Relaxed structures from a DFT study of an O vacancy near the interface of amorphous SiO2 on amorphous InGaZnO4

They can include metastable forms and reference structures, such as a clean host or a free molecule. Learned potentials proposed many of the starting structures, and made any amorphous part.

A periodic cell (Ga40In40O299Si70Zn40, charge +2), relaxed in HSE06:
489
Lattice="11 11 0 -11 11 0 0 0 26.3236" pbc="T T T"
O 4.755 10.318 0.013
O -4.098 15.562 0
Si -1.715 10.083 0.13
Si 9.311 10.103 0.063
O -6.267 10.316 0.065
O -3.405 9.982 0.212
O 7.621 9.984 0.164
O 9.753 11.569 0.399
O -4.276 12.907 0.411
O 6.717 12.928 0.444
O 1.534 7.514 0.531
O -1.251 11.546 0.454
Zn -2.145 13.161 0.543
O 1.567 18.502 0.512
Zn 0.416 5.83 0.611
O -6.319 14.776 0.582
O 4.63 14.765 0.614
Zn 0.455 16.823 0.557
Ga -4.748 11.179 0.731
Ga 6.274 11.178 0.683
Zn 8.824 13.151 0.656
O 2.153 13.518 0.711
O 2.187 2.497 0.77
O -8.901 10.436 0.828
O 2.121 10.463 0.797
In -5.626 5.811 0.887
In 5.423 5.814 0.921
O -1.5 6.048 1.04
O -1.447 17.062 0.971
O -4.375 7.462 1.131
O 6.684 7.464 1.095
O -0.978 20.068 1.122
O -1.037 9.046 1.202
In -2.342 18.625 1.846
In -2.422 7.602 1.908
Ga 0.895 8.745 1.902
Ga 0.93 19.77 1.879
Zn 3.014 3.892 1.975
Zn 2.999 14.901 1.955
O -1.93 14.25 2.132
O -1.93 3.229 2.229
O 1.06 4.757 2.207
In -9.105 12.012 2.216
In 1.876 12.032 2.16
O 1.061 15.765 2.178
O 6.029 10.837 2.447
O -4.983 10.824 2.497
Zn 4.578 9.443 2.625
O 4.308 5.431 2.668
Zn -6.417 9.423 2.72
O 4.322 16.469 2.675
O -8.306 8.495 2.845
O 2.685 8.502 2.816
Ga -0.306 14.645 2.836
Ga -0.295 3.636 2.888
O -0.029 7.513 3.105
O -10.279 10.292 3.136
O 0.717 10.289 3.108
O -0.04 18.534 3.08
O -5.001 13.855 3.219
O 6.004 13.921 3.192
O 3.491 10.983 3.299
O 0.448 13.05 3.306
O 0.5 2.063 3.397
O -7.524 10.957 3.38
Zn -3.145 13.493 3.363
O -7.837 13.553 3.44
O 3.124 13.571 3.409
Zn 7.853 13.558 3.522
O 8.174 8.612 3.601
Zn 3.655 7.035 3.692
O -2.846 8.581 3.689
Zn -3.615 10.329 3.848
Zn 7.405 10.36 3.79
Ga -5.461 15.531 3.786
Ga 5.555 15.587 3.794
Zn 0.808 16.95 3.85
Zn 3.655 18.031 3.753
Zn 0.809 5.938 3.889
In 5.009 12.274 3.94
O -4.002 16.64 3.86
O -3.979 5.689 3.955
In -6 12.236 4.028
Ga 2.232 9.892 4.113
O 5.126 8.277 4.157
Ga -8.793 9.854 4.171
O -2.461 11.88 4.212
O 8.556 11.875 4.237
O -5.885 8.272 4.279
O -0.648 4.585 4.499
O -0.649 15.561 4.473
In -0.375 11.653 4.617
In -0.377 0.635 4.661
Zn 6.833 7.461 4.718
In -1.029 8.21 4.779
In -1.065 19.2 4.772
O 2.423 6.204 4.943
Zn -4.172 7.456 4.886
O 2.393 17.181 4.94
Ga -8.513 13.224 5.13
Ga 2.525 13.248 5.125
O 6.163 10.985 5.207
O -4.839 10.945 5.278
In -2.591 15.994 5.3
In -2.579 5.01 5.384
O -9.289 11.576 5.434
O 1.722 11.597 5.356
O -6.245 15.63 5.457
O 4.763 15.653 5.462
O -3.726 14.248 5.639
O 7.325 14.226 5.585
O -8.44 9.031 5.734
O 2.654 9.078 5.671
O -0.47 9.896 5.727
O -0.513 20.871 5.748
Zn 5.046 9.435 5.833
O 4.231 12.943 5.84
O -2.462 17.998 5.773
O -2.36 7.011 5.879
O -6.821 12.92 5.918
Zn -5.959 9.363 5.971
O 0.238 7.085 6.129
O 0.143 18.045 6.133
O 1.816 3.611 6.171
Ga 3.108 4.963 6.242
O 1.845 14.594 6.229
O -0.909 1.889 6.308
Zn -0.152 3.68 6.292
In -3.083 12.3 6.304
In 7.904 12.266 6.335
O -0.899 12.896 6.277
Zn -0.154 14.698 6.302
Ga 3.129 15.999 6.271
Ga 1.963 7.572 6.464
Ga 1.854 18.532 6.521
Ga -5.382 14.542 6.724
Ga 5.667 14.599 6.72
O 6.171 8.034 6.784
O -4.761 7.987 6.933
In 1.971 10.542 7.198
O -1.518 4.832 7.294
In -9.049 10.51 7.274
O -1.619 15.841 7.266
O 3.179 6.445 7.386
Ga -0.968 6.684 7.492
O -6.805 10.177 7.548
O 4.256 10.249 7.465
O 8.075 10.528 7.482
O -2.863 10.582 7.485
O -4.924 12.844 7.545
O 2.93 17.37 7.458
Ga -1.012 17.653 7.538
Zn -0.989 9.896 7.592
Ga -6.561 11.998 7.622
Ga 4.477 12.08 7.552
O 6.12 12.911 7.557
Zn -1.045 20.881 7.617
O -4.382 4.966 7.665
O -4.563 15.953 7.748
Zn 5.254 6.632 7.782
Ga 7.453 8.816 7.836
O 3.925 3.946 7.9
Ga -3.463 8.878 7.861
O 3.991 14.904 7.895
O 1.682 8.655 8.15
O 2.721 12.301 8.122
O -1.853 19.142 8.249
O 1.588 19.635 8.229
Zn -0.634 1.708 8.325
O -1.762 8.181 8.285
O -8.28 12.29 8.305
Zn -0.653 12.7 8.306
Zn -5.257 6.654 8.399
O 0.312 11.013 8.446
O -2.541 13.278 8.374
O 8.474 13.253 8.415
Ga 2.375 14.049 8.448
O -10.729 11.004 8.458
Ga -3.061 15.094 8.534
Ga 2.419 3.069 8.575
Ga -3.013 4.057 8.567
O 0.541 14.296 8.713
O 0.589 3.283 8.771
O 0.42 6.199 8.781
O 0.32 17.197 8.836
O 4.435 7.711 9.316
Ga -4.2 12.451 9.252
In 2.316 7.022 9.372
Ga 6.803 12.54 9.354
In 2.299 17.953 9.41
O -6.634 7.621 9.483
In 4.715 9.743 9.517
Ga -0.188 4.718 9.65
O -4.164 9.082 9.568
O 6.76 9.063 9.556
O -5.977 11.704 9.648
O 5.02 11.806 9.622
In -6.262 9.61 9.691
Ga -0.233 15.686 9.682
Zn 4.806 15.064 9.82
Zn -6.066 15.239 9.833
O -2.017 4.871 9.908
O -4.384 14.256 9.871
O 6.635 14.348 9.916
O -2.073 15.845 9.926
Zn 0.971 9.695 9.954
Zn 0.927 20.568 9.957
O 3.082 14.028 10.248
O -7.813 14.138 10.345
O -4.663 6.153 10.447
O 3.597 5.743 10.629
O 3.485 16.551 10.591
O 2.914 10.139 10.681
O -3.353 11.678 10.678
In -2.644 9.717 10.804
In 8.264 9.693 10.792
O -8.134 10.129 10.768
O 7.662 11.724 10.768
O -4.683 16.874 10.787
O -0.739 21.176 10.793
O -0.663 10.29 10.873
In -7.814 12.152 10.905
Ga 4.965 7.005 10.971
In 3.189 12.135 11.015
O 1.449 8.03 11.061
O 1.423 18.971 11.143
Ga -3.046 5.757 11.207
O -1.172 2.381 11.312
O 0.567 4.965 11.336
Ga -6.2 6.706 11.314
O -1.209 13.39 11.42
O 0.467 15.918 11.377
Ga -2.968 16.713 11.36
Zn 2.316 15.276 11.537
In -3.247 13.584 11.571
Ga -0.456 0.735 11.71
Zn 2.602 4.49 11.652
O -1.916 7.093 11.734
In 7.822 13.642 11.781
O -1.961 18.165 11.771
O 1.251 1.476 11.915
Ga -0.351 11.838 11.869
O -6.236 8.456 12.045
O 1.33 12.535 12.019
O 4.75 8.437 12.088
In 0.139 6.92 12.235
O 5.791 13.484 12.339
Zn 0.154 3.372 12.37
In 0.179 17.855 12.402
O -5.088 13.505 12.518
O -3.311 4.587 12.586
Zn -0.718 14.862 12.639
O -2.939 15.365 12.646
In -8.269 8.898 12.715
In 2.708 8.863 12.744
O -3.382 9.432 12.716
O 7.567 9.46 12.718
O -7.322 12.16 12.993
O 3.652 12.162 13.072
O 4.632 16.706 13.071
O 2.13 6.803 13.342
O -1.054 11.026 13.439
O 9.939 10.976 13.35
O 2.253 17.863 13.419
O 2.227 4.102 13.462
Zn -2.453 7.895 13.477
Ga -5.215 9.146 13.483
Ga 5.767 9.214 13.514
Si 5.169 12.543 13.532
O 2.522 15.178 13.463
Zn -2.452 18.948 13.53
O -5.023 11.049 13.572
O 5.962 11.122 13.648
Si -5.823 12.472 13.559
O -0.561 8.351 13.656
Zn -3.056 11.133 13.741
Zn 7.926 11.166 13.697
O -0.529 19.366 13.748
O 1.379 10.082 13.76
O -9.608 10.216 13.8
O -0.688 16.509 13.763
O 8.287 13.054 13.928
In 6.022 15.203 13.863
Si 3.191 16.621 13.908
In -9.161 12.462 14.002
In 1.945 13.115 13.997
O -0.049 2.521 14.077
O -0.135 13.703 14.139
O 0.139 5.53 14.155
Si 1.88 5.482 14.25
Si -0.153 9.833 14.153
O -2.76 13.015 14.229
Si -0.161 20.871 14.164
In -4.257 14.627 14.333
O -4.283 7.783 14.414
O 6.747 7.936 14.502
O -6.889 9.246 14.493
O 4.08 9.232 14.466
O 5.191 13.536 14.774
Si -1.459 2.496 14.869
O -5.729 13.29 14.918
O -4.832 16.399 14.996
Si -1.424 13.483 15.069
O -2.236 6.565 15.152
O -1.753 4.018 15.338
Si -1.053 5.447 15.305
Si -1.245 16.428 15.261
O -4.536 5.276 15.482
O 3.512 16.634 15.489
O -2.429 17.529 15.472
Si -4.081 17.687 15.531
Si -3.875 6.693 15.558
O -1.958 14.972 15.552
O 2.665 5.534 15.655
O -0.687 9.954 15.7
O -0.626 21.063 15.707
O -8.873 12.822 15.925
Si 4.044 9.697 16.037
O 2.097 13.023 15.973
Si -6.85 9.662 16.08
O -1.287 1.562 16.176
O 0.013 16.616 16.216
O -5.582 10.644 16.269
O 5.379 10.575 16.254
O -1.102 12.501 16.292
O 7.893 10.768 16.446
O 2.743 10.531 16.46
O -3.08 10.879 16.526
O -0.195 5.771 16.576
O -8.193 10.388 16.593
Si -1.46 10.968 16.697
Si 9.487 11.034 16.651
O 6.455 7.071 17.018
O -4.131 7.31 17.027
O -6.556 8.397 17.011
O 4.175 8.434 17.009
O -6.8 14.75 17.019
Si 3.679 16.13 17.026
Si 3.236 5.034 17.111
Si 2.471 12 17.13
O 4.43 14.724 17.083
Si 6.504 11.154 17.233
Si -8.523 11.889 17.165
Si -4.495 11.269 17.268
O 6.315 12.746 17.421
O -4.739 12.87 17.423
O 2.174 16.023 17.639
Si 0.624 16.468 17.686
Si 5.093 7.402 17.832
Si -5.54 7.455 17.836
O 1.862 4.77 17.948
O 4.128 6.114 17.924
Si -6.138 13.573 17.916
O 4.608 17.095 17.946
Si 0.412 5.493 18.011
O -7.24 12.401 18.02
O 3.789 12.402 17.995
Si 4.972 13.501 17.958
O -1.025 10.672 18.209
O 9.895 10.765 18.175
O -9.747 11.856 18.211
O 1.287 11.887 18.221
O 0.513 17.95 18.324
O -0.302 15.429 18.509
O 0.516 6.993 18.581
O 6.463 10.451 18.687
O -4.551 10.605 18.74
O -0.643 4.58 18.792
Si -0.081 0.657 19.067
Si -0.039 11.635 19.074
O 5.626 8.023 19.242
O -0.91 2.013 19.345
O -5.102 8.086 19.267
O -0.894 12.985 19.324
O 5.359 14.041 19.44
O -5.758 14.199 19.362
O 2.58 19.024 19.601
O 2.582 8.12 19.77
Si 5.836 9.533 19.849
Si -0.595 14.49 19.788
Si 1.128 18.324 19.753
Si -5.106 9.603 19.875
Si -0.781 3.484 19.955
Si 1.176 7.358 19.984
O -6.66 9.873 20.255
O 4.345 9.97 20.325
O 3.159 15.033 20.444
O -10.707 10.964 20.46
O 0.327 10.96 20.479
O 0.16 19.345 20.538
O 3.022 3.813 20.582
O 1.297 16.959 20.583
O 1.429 5.972 20.748
O 0.715 14.422 20.719
Si 4.728 14.807 20.694
Si -6.379 14.853 20.684
O -1.833 15.066 20.68
O -2.063 3.906 20.849
O 5.036 5.414 20.834
O 0.213 8.339 20.816
Si -7.659 8.753 20.834
O 0.537 3.494 20.865
O 5.347 16.291 20.913
Si 3.349 8.887 20.976
Si 1.794 15.53 21.112
Si 1.726 4.478 21.244
O 6.71 9.671 21.197
O -4.296 9.794 21.249
Si 0.632 20.671 21.347
Si 0.655 9.754 21.48
O -6.914 7.596 21.7
O -8.792 9.519 21.698
O 2.234 9.677 21.838
O 4.09 7.748 21.868
O 4.938 13.945 22.044
O -5.944 14.043 22.002
Si -5.942 6.366 22.083
Si 4.967 6.413 22.099
Si -2.132 14.948 22.265
Si -2.263 3.894 22.442
O 6.486 6.843 22.38
O -4.496 6.959 22.449
O -3.396 14 22.545
Si 6.756 10.297 22.711
O 1.946 15.698 22.701
O -0.148 20.78 22.734
O 1.88 4.625 22.833
O -0.163 9.925 22.838
Si -4.261 10.369 22.779
O 6.039 11.744 22.832
O 7.465 13.995 22.795
O -2.112 19.019 22.81
O -2.064 8.037 22.864
O -4.923 11.841 22.879
O 8.337 10.579 22.987
Si -4.841 13.436 22.996
O -0.793 14.425 22.991
O -2.418 16.395 22.983
O -0.896 3.383 23.117
O -2.477 5.392 23.094
O -2.682 10.592 23.102
Si 6.02 13.331 23.062
Si -3.141 17.845 23.184
Si -3.122 6.889 23.25
O 4.394 16.551 23.346
O 4.343 5.563 23.357
Si -1.572 9.485 23.445
Si 9.425 9.456 23.365
O 6.145 9.293 23.797
O -4.93 9.379 23.842
Si 2.935 16.067 23.9
Si 2.922 5.044 23.971
O -5.186 13.905 24.514
O 5.6 13.708 24.585
Si -0.412 14.457 24.563
Si -0.435 3.468 24.666
O 2.369 17.365 24.705
O 2.371 6.337 24.787
O 0.741 13.362 24.82
O 2.965 14.722 24.815
O -3.417 17.89 24.791
O 0.741 2.392 24.9
O 3.01 3.694 24.873
O -3.4 6.965 24.855
O -1.359 9.405 25.033
O -1.357 20.433 24.955
O -8.18 9.104 25.072
O 2.828 9.086 25.079
O -8.029 11.927 25.144
O 2.98 11.933 25.102
O -0.115 4.974 25.21
O -0.091 15.944 25.162
O -1.853 14.194 25.297
O -1.852 3.22 25.444
Si 2.247 13.378 25.419
Si 2.255 2.374 25.475
In 6.213 8.441 25.61
In -4.814 8.466 25.63
In -2.283 16.278 25.624
In -2.324 5.292 25.674
Si 2.752 7.59 25.739
Si 2.752 18.592 25.691
Si -7.861 10.481 25.904
Si 3.15 10.49 25.872
Si -5.03 14.232 26.088
Si 5.895 14.197 26.095
O -4.206 4.567 26.187
O -6.695 7.298 26.163
O 4.305 7.307 26.227

A periodic cell (Ga40In40O299Si70Zn40, charge +1, net moment 1 μB), relaxed in HSE06:
489
Lattice="11 11 0 -11 11 0 0 0 26.3236" pbc="T T T"
O 4.74 10.32 0.042
Si -1.692 10.085 0.091
Si 9.313 10.097 0.076
O -3.38 9.984 0.187
O 7.62 9.979 0.161
O -1.236 11.554 0.401
O 9.75 11.568 0.394
O -4.282 12.911 0.433
O 6.709 12.916 0.413
O 1.548 7.501 0.519
O 1.564 18.517 0.526
Zn -2.164 2.166 0.585
Zn 0.441 5.81 0.576
Zn -2.152 13.151 0.583
O -6.356 14.773 0.575
O 4.641 14.786 0.569
Zn 0.448 16.832 0.565
O 2.155 2.51 0.723
Ga -4.733 11.171 0.727
Ga 6.273 11.173 0.694
O 2.173 13.522 0.713
O -8.84 10.46 0.829
O 2.106 10.46 0.809
In -5.604 5.819 0.918
In 5.393 5.814 0.924
O -1.463 6.057 0.994
O -1.456 17.07 0.99
O -4.336 7.462 1.115
O 6.654 7.466 1.106
O -1.008 9.055 1.169
O -0.996 20.07 1.152
In -2.375 7.599 1.892
Ga 0.908 8.743 1.9
In -2.371 18.625 1.857
Ga 0.934 19.751 1.915
Zn 3.007 3.876 1.969
Zn 3.002 14.901 1.97
O -1.949 14.267 2.143
O -1.936 3.238 2.167
O 1.062 4.755 2.192
In -9.082 12.02 2.205
In 1.893 12.036 2.173
O 1.06 15.764 2.173
O -4.977 10.792 2.486
O 6.041 10.826 2.46
O 4.303 5.431 2.675
Zn 4.595 9.431 2.659
O 4.323 16.449 2.684
O 2.69 8.496 2.825
Zn -6.406 9.411 2.756
Ga -0.315 14.651 2.834
Ga -0.306 3.634 2.856
O -8.293 8.488 2.862
O -0.042 7.517 3.101
O -10.256 10.287 3.127
O 0.713 10.269 3.138
O -0.032 18.523 3.091
O -5.035 13.853 3.189
O 5.995 13.898 3.191
O 0.465 2.044 3.336
O 3.497 10.973 3.318
O 0.433 13.04 3.268
O -7.498 10.945 3.41
O -7.854 13.517 3.414
Zn -3.166 13.558 3.418
O 3.117 13.557 3.428
Zn 7.857 13.551 3.465
O 8.155 8.591 3.62
Zn 3.651 7.024 3.72
O -2.849 8.56 3.661
Zn -3.576 10.328 3.818
Zn 7.425 10.354 3.804
Ga -5.457 15.528 3.795
Ga 5.551 15.561 3.811
Zn 3.66 18.023 3.774
Zn 0.81 5.934 3.878
O -3.996 16.641 3.875
Zn 0.811 16.94 3.868
O -3.995 5.675 3.96
In 5.022 12.253 3.976
Ga 2.238 9.882 4.129
In -5.975 12.225 4.055
O 5.116 8.269 4.2
Ga -8.785 9.864 4.189
O -2.467 11.901 4.174
O 8.554 11.891 4.221
O -5.876 8.258 4.31
O -0.682 4.598 4.455
O -0.65 15.572 4.465
In -0.372 0.643 4.643
In -0.385 11.656 4.594
Zn 6.827 7.441 4.763
In -1.042 8.219 4.781
In -1.07 19.184 4.774
Zn -4.158 7.454 4.886
O 2.402 17.162 4.943
O 2.402 6.219 4.96
Ga -8.493 13.208 5.133
O 6.184 10.96 5.227
Ga 2.528 13.215 5.153
O -4.778 10.928 5.282
In -2.603 15.982 5.347
In -2.594 4.997 5.393
O -9.3 11.568 5.444
O 1.691 11.573 5.378
O -6.245 15.619 5.45
O 4.755 15.609 5.474
O -3.714 14.221 5.562
O 7.314 14.218 5.589
O -8.436 9.03 5.744
O 2.596 9.081 5.705
O -0.794 9.97 5.737
O -0.578 20.886 5.712
O -2.449 17.987 5.803
O -2.368 6.994 5.874
Zn 5.083 9.409 5.881
O -6.827 12.856 5.936
O 4.219 12.874 5.87
O 1.766 3.637 6.016
Zn -5.936 9.372 5.991
O 0.155 18.05 6.126
Zn -0.156 3.694 6.238
Ga 3.091 4.943 6.25
O 0.222 7.161 6.152
O -0.881 12.908 6.24
O 1.857 14.579 6.233
O -0.906 1.901 6.294
In -3.071 12.294 6.272
In 7.926 12.27 6.333
Zn -0.139 14.712 6.277
Ga 3.126 15.992 6.281
Ga 1.967 7.554 6.504
Ga 1.855 18.544 6.546
O 6.186 7.997 6.834
Ga -5.415 14.543 6.766
Ga 5.678 14.598 6.752
O -4.749 8.011 6.972
In 2 10.529 7.244
O -1.5 4.832 7.295
In -8.979 10.526 7.303
O -1.573 15.82 7.27
O 3.166 6.44 7.413
Ga -0.988 6.706 7.494
O 4.269 10.197 7.501
O 8.081 10.546 7.513
O -4.878 12.876 7.544
O 2.926 17.366 7.466
Ga -1.013 17.65 7.524
Zn -1.068 9.964 7.644
O -6.796 10.182 7.554
Ga 4.507 12.03 7.599
O 6.136 12.901 7.558
Zn -1.021 20.904 7.598
O -4.364 4.972 7.672
O -3.044 10.711 7.749
Ga -6.487 11.993 7.716
O -4.486 15.921 7.704
O 3.859 3.934 7.759
Zn 5.281 6.541 7.857
Ga 7.481 8.812 7.851
O 4.012 14.909 7.914
Ga -3.506 8.905 7.966
O 1.716 8.651 8.222
O 2.748 12.286 8.163
O -1.813 19.163 8.238
O 1.582 19.648 8.233
Zn -0.572 1.746 8.302
O -1.784 8.226 8.27
Zn -0.567 12.725 8.264
O -2.449 13.244 8.329
Zn -5.268 6.659 8.418
O -10.693 11.027 8.422
O 0.312 11.006 8.432
O -8.206 12.295 8.449
O 8.517 13.272 8.427
Ga 2.418 14.043 8.485
Ga -2.995 4.068 8.588
Ga -3.07 15.014 8.566
Ga 2.537 3.1 8.686
O 0.59 14.302 8.734
O 0.688 3.297 8.836
O 0.391 6.221 8.774
O 0.315 17.205 8.829
Ga -3.963 12.207 9.162
Ga 6.829 12.53 9.337
In 2.299 6.996 9.429
O 4.524 7.586 9.398
In 2.278 17.966 9.419
O -6.655 7.616 9.496
O 6.823 9.06 9.579
In 4.761 9.643 9.565
O -5.832 11.63 9.629
O 5.06 11.742 9.611
Ga -0.18 4.731 9.653
O -4.152 8.939 9.691
Ga -0.242 15.692 9.66
In -6.219 9.582 9.771
O -2.022 4.927 9.925
O -4.208 14.078 9.887
O 6.643 14.332 9.91
Zn 4.832 15.099 9.852
O -2.088 15.857 9.91
Zn 0.994 9.633 9.976
Zn 0.902 20.601 9.974
O 3.137 14.006 10.276
O -4.735 6.073 10.448
O -7.636 14.131 10.445
O 3.441 16.552 10.602
O 2.954 10.091 10.683
O -3.221 11.496 10.712
O 3.352 5.829 10.828
In 8.312 9.782 10.786
O -8.116 10.101 10.775
O 10.291 10.341 10.809
O 7.659 11.766 10.784
Zn -5.766 14.803 10.758
In -2.562 9.46 10.944
O -0.615 10.202 10.896
In -7.867 12.11 10.927
In 3.234 12.092 11.003
Ga 4.857 6.856 11.106
O -4.825 16.613 11.096
O 1.38 18.982 11.128
Ga -3.076 5.83 11.212
O 1.418 8.016 11.154
O 0.538 4.986 11.342
Ga -6.241 6.692 11.334
O -1.221 2.502 11.427
O -1.123 13.335 11.394
O 0.463 15.905 11.356
Ga -2.995 16.603 11.395
Zn 2.305 15.245 11.532
Zn 2.397 4.385 11.63
In -3.148 13.381 11.594
O -2.034 7.281 11.67
Ga -0.408 0.887 11.806
In 7.751 13.67 11.785
O -2.016 18.07 11.786
O 1.299 1.555 11.937
Ga -0.311 11.758 11.854
O 1.367 12.474 12.005
O -6.245 8.443 12.059
O 4.777 8.419 12.104
In 0.156 6.907 12.384
O 5.753 13.49 12.356
O -5.139 13.553 12.357
In 0.155 17.843 12.383
Zn -0.441 3.835 12.612
O -3.371 4.633 12.579
Zn -0.664 14.813 12.62
O -2.876 15.228 12.643
In -8.299 8.888 12.732
O 7.579 9.485 12.691
In 2.725 8.844 12.77
O -3.389 9.404 12.869
O -7.341 12.266 13.007
O 3.673 12.097 13.075
O 4.594 16.684 13.091
O 9.964 11.029 13.385
O 2.221 17.83 13.397
O 2.111 6.857 13.535
Ga -5.224 9.143 13.509
Ga 5.787 9.22 13.517
O -1.036 11.012 13.456
O -5.048 11.101 13.485
Si -5.818 12.532 13.485
O 2.496 15.136 13.46
Zn -2.465 18.961 13.486
O 2.427 4.152 13.557
Zn -2.478 7.82 13.608
Si 5.17 12.528 13.553
O -0.761 5.487 13.664
O -0.605 8.35 13.735
O 5.991 11.125 13.682
Zn 7.96 11.18 13.69
O -0.57 19.379 13.681
O -9.599 10.14 13.766
O 1.39 10.066 13.779
Zn -3.062 11.089 13.801
O -0.642 16.465 13.752
In 5.993 15.213 13.902
Si 3.143 16.588 13.906
In 1.897 2 13.969
In 1.962 13.047 13.979
O 8.252 13.075 13.978
O -0.125 2.66 14.128
Si 3.011 5.606 14.073
O -0.109 13.67 14.146
Si -0.137 20.867 14.137
Si -0.138 9.829 14.186
O -2.74 12.972 14.207
In -4.141 14.676 14.338
O -4.347 7.719 14.449
O 6.792 7.973 14.526
O -6.879 9.229 14.501
O 4.118 9.213 14.508
O -5.633 13.368 14.826
O 5.16 13.53 14.787
Si -1.517 2.514 14.957
O -4.749 16.426 15.03
Si -1.408 13.454 15.053
Si -1.222 5.411 15.21
Si -1.214 16.411 15.238
O -2.325 6.604 15.441
O -2.363 17.538 15.449
O -1.899 3.985 15.527
O -1.959 14.955 15.51
O 3.425 16.611 15.497
Si -4.001 17.723 15.546
O -4.62 5.264 15.552
O 3.299 5.666 15.653
Si -3.976 6.689 15.661
O -0.611 9.979 15.747
O -0.634 21.004 15.688
O -8.807 12.973 15.928
O 2.118 12.927 15.952
Si -6.88 9.689 16.07
Si 4.096 9.652 16.085
O -1.256 1.516 16.193
O 0.058 5.614 16.158
O -5.553 10.604 16.24
O 0.017 16.585 16.225
O 5.4 10.575 16.302
O -1.13 12.508 16.312
O 2.779 10.448 16.544
O -8.197 10.49 16.516
O -3.05 10.803 16.504
O 7.912 10.756 16.497
Si -1.437 10.963 16.716
Si 9.518 10.984 16.65
O 4.291 8.383 17.049
Si 3.606 16.102 17.029
Si 3.536 5.067 17.138
O 6.601 7.1 17.053
O -4.296 7.349 17.092
O -6.694 8.457 17.078
Si 2.491 11.945 17.14
Si -8.494 11.978 17.121
O -6.553 14.746 17.089
O 4.402 14.723 17.082
Si -4.46 11.19 17.255
Si 6.527 11.176 17.264
O -4.659 12.791 17.433
O 6.321 12.771 17.418
O 2.047 4.822 17.741
Si 0.555 5.452 17.675
O 2.117 15.938 17.664
Si 0.597 16.469 17.708
Si 5.252 7.409 17.894
Si -5.701 7.48 17.888
O -7.192 12.405 18.006
O 3.797 12.392 18.003
Si -6.025 13.511 17.973
Si 4.965 13.506 17.952
O 4.465 17.111 17.965
O 4.36 6.083 18.094
O -1.038 10.697 18.243
O 9.966 10.733 18.169
O -9.715 11.93 18.173
O 1.291 11.879 18.221
O 0.568 6.953 18.287
O 0.553 17.97 18.311
O -0.475 4.529 18.514
O -0.379 15.494 18.551
O -4.545 10.52 18.72
O 6.485 10.522 18.742
Si -0.043 0.688 19.028
Si -0.034 11.664 19.084
O -0.897 2.035 19.285
O -5.249 8.067 19.335
O 5.784 8.054 19.287
O -0.884 13.018 19.319
O 5.338 14.066 19.431
O -5.656 14.059 19.452
O 2.59 8.092 19.588
O 2.589 19.091 19.615
Si 1.151 7.362 19.722
Si 1.147 18.366 19.745
Si -0.677 3.544 19.776
Si -0.643 14.523 19.811
Si -5.137 9.595 19.9
Si 5.877 9.573 19.887
O -6.665 9.944 20.323
O 4.344 9.916 20.296
O -10.66 11.011 20.431
O 3.121 3.992 20.478
O 0.17 8.383 20.499
O 0.335 11.011 20.5
O 3.112 14.987 20.464
O 0.164 19.382 20.523
O 1.349 6.02 20.583
O 1.335 17.004 20.577
O 0.644 3.518 20.693
O -1.918 4.05 20.7
Si -6.301 14.815 20.708
Si 4.694 14.826 20.681
O -1.901 15.051 20.699
Si 3.338 8.788 20.849
O 0.655 14.488 20.754
O 5.292 5.311 20.896
Si -7.67 8.809 20.869
O 5.254 16.337 20.872
Si 1.767 4.566 21.112
Si 1.773 15.562 21.125
O -4.277 9.784 21.241
O 6.709 9.747 21.251
Si 0.622 20.716 21.332
Si 0.636 9.688 21.354
O -6.944 7.645 21.742
O 4.065 7.618 21.71
O 2.204 9.528 21.726
O -8.814 9.557 21.728
O 4.957 13.991 22.035
Si -5.982 6.392 22.071
Si 5.024 6.377 22.079
O -6.05 13.964 22.053
Si -2.194 3.939 22.287
Si -2.19 14.949 22.285
O -4.518 6.946 22.41
O 6.476 6.947 22.44
O -3.476 14.031 22.562
O 7.53 14.006 22.564
O 1.905 4.718 22.707
O -0.146 9.772 22.742
O 1.923 15.743 22.713
O -0.185 20.841 22.702
O -2.094 8.018 22.833
Si 6.74 10.35 22.77
Si -4.223 10.352 22.771
O -2.099 19.039 22.829
O -4.904 11.812 22.901
O 6.057 11.811 22.873
O -0.852 3.413 23.01
O -2.469 5.394 22.996
Si -4.895 13.407 23.025
Si 6.095 13.407 23.009
O -0.856 14.414 23.015
O -2.453 16.41 22.984
O -2.638 10.589 23.058
O 8.319 10.598 23.079
Si -3.144 6.865 23.208
Si -3.133 17.872 23.21
O 4.362 5.555 23.335
O 4.378 16.569 23.34
Si -1.558 9.449 23.403
Si 9.427 9.477 23.391
O -4.865 9.34 23.827
O 6.084 9.355 23.837
Si 2.911 5.064 23.904
Si 2.931 16.073 23.91
O -5.232 13.865 24.543
O 5.756 13.866 24.529
Si -0.442 3.458 24.578
Si -0.438 14.461 24.579
O 2.364 6.354 24.732
O 0.723 2.374 24.832
O 2.958 3.707 24.799
O -3.416 6.91 24.814
O 0.731 13.38 24.829
O 2.974 14.703 24.786
O 2.379 17.352 24.753
O -3.396 17.914 24.819
O -1.333 9.403 24.992
O -1.315 20.425 24.974
O -8.17 9.104 25.076
O 2.821 9.095 25.079
O -8.032 11.935 25.109
O 2.97 11.93 25.109
O -0.115 4.949 25.167
O -0.116 15.953 25.166
O -1.875 3.201 25.329
O -1.868 14.197 25.334
Si 2.232 2.378 25.43
Si 2.244 13.381 25.421
In -2.304 5.281 25.647
In 6.197 8.443 25.618
In -4.794 8.458 25.628
Si 2.748 7.588 25.711
In -2.302 16.274 25.659
Si 2.762 18.6 25.717
Si -7.835 10.497 25.882
Si 3.142 10.49 25.886
Si -5.055 14.221 26.107
Si 5.937 14.229 26.091
O -6.685 7.31 26.194
O 4.301 7.294 26.192
O -4.137 4.567 26.304
O -6.229 10.334 26.32
O -4.135 15.565 26.315
